Relaxed surfaces of Cd2Sn2As3P (C2)

Miller indices refer to the conventional cell with roughly a = 13.5 Å, b = 6.2 Å, c = 6.1 Å, beta = 116.8°. A slab's termination, or an adsorbate's site, needn't be the most stable one. Unless it was free, the lattice is the bulk crystal's, which may come from another functional.

A (101) slab (15 As, 10 Cd, 5 P and 10 Sn atoms), relaxed in r2SCAN+rVV10:
40
Lattice="6.02 0 0 0 16.7223 0 0 0 22.9449" pbc="T T F"
As 4.244 4.362 6.842
As 4.315 16.685 6.783
P 4.567 12.683 7.034
As 4.36 8.589 7.062
Cd 5.531 2.191 7.492
Cd 5.714 6.345 7.63
Sn 5.676 14.82 7.722
Sn 5.7 10.643 7.821
Sn 3.093 4.332 9.142
As 1.577 2.195 9.167
Cd 3.158 12.741 9.241
Cd 3.315 0.185 9.281
P 1.602 6.388 9.29
Sn 3.034 8.439 9.323
As 1.585 14.841 9.433
As 1.609 10.625 9.478
Sn 0.119 2.234 11.333
Cd 0.048 6.372 11.306
As 4.502 4.271 11.395
P 4.669 0.174 11.472
As 4.535 8.535 11.472
Cd 0.048 10.698 11.639
As 4.502 12.799 11.55
Sn 0.119 14.837 11.612
As 1.585 2.23 13.512
As 1.609 6.446 13.467
Sn 3.034 8.632 13.622
Cd 3.315 0.164 13.664
Cd 3.158 4.33 13.704
P 1.602 10.683 13.655
Sn 3.093 12.739 13.803
As 1.577 14.876 13.778
Sn 5.7 6.428 15.124
Sn 5.676 2.251 15.223
Cd 5.714 10.725 15.315
Cd 5.531 14.88 15.453
P 4.567 4.388 15.911
As 4.36 8.482 15.883
As 4.244 12.709 16.103
As 4.315 0.386 16.162

A (101) slab (24 As, 16 Cd, 8 P and 16 Sn atoms), relaxed in r2SCAN+rVV10 with the first 18 atoms held:
64
Lattice="6.02 0 0 0 16.7223 0 0 0 29.2428" pbc="T T F"
Cd 6.014 10.633 11.556
Cd 3.004 0.211 13.488
As 1.426 2.308 13.572
As 1.438 6.497 13.575
Sn 2.936 8.596 13.577
P 1.533 10.669 13.572
Sn 2.936 12.742 13.567
As 1.438 14.842 13.569
Cd 3.004 4.406 13.656
Cd 6.014 10.706 15.587
As 4.449 0.269 15.674
Sn 5.946 2.369 15.676
P 4.543 4.442 15.671
Sn 5.946 6.515 15.666
As 4.449 8.615 15.668
As 4.436 12.803 15.671
Cd 6.014 14.9 15.755
Cd 3.004 4.478 17.687
As 4.195 0.009 6.723
As 4.105 4.362 6.839
P 4.443 12.68 6.939
As 4.249 8.555 7.01
Cd 5.421 2.215 7.51
Cd 5.604 6.325 7.637
Sn 5.532 14.829 7.623
Sn 5.566 10.633 7.741
Sn 2.964 4.34 9.142
Cd 3 12.751 9.123
Cd 3.175 0.22 9.208
As 1.426 2.218 9.229
P 1.472 6.388 9.319
Sn 2.925 8.419 9.274
As 1.445 14.862 9.334
As 1.499 10.613 9.372
P 4.51 0.196 11.411
Sn 5.977 2.264 11.401
As 4.372 4.314 11.388
Cd 5.985 6.382 11.386
As 4.422 8.527 11.425
As 4.417 12.73 11.404
Sn 5.938 14.84 11.472
Sn 2.928 0.271 17.771
As 1.407 2.381 17.839
As 1.412 6.584 17.818
Sn 2.967 12.848 17.842
P 1.5 14.916 17.832
Cd 2.975 8.729 17.857
As 1.362 10.797 17.855
As 4.455 0.249 19.909
As 4.509 4.499 19.871
P 4.482 8.724 19.924
Sn 5.935 6.692 19.969
As 4.436 12.893 20.014
Cd 0.165 14.891 20.035
Cd 6.01 2.361 20.12
Sn 5.974 10.772 20.101
Sn 2.556 4.479 21.502
Sn 2.522 0.283 21.62
Cd 2.594 8.787 21.606
Cd 2.411 12.896 21.733
As 1.239 6.556 22.233
P 1.433 2.431 22.304
As 1.095 10.749 22.404
As 1.185 15.102 22.52
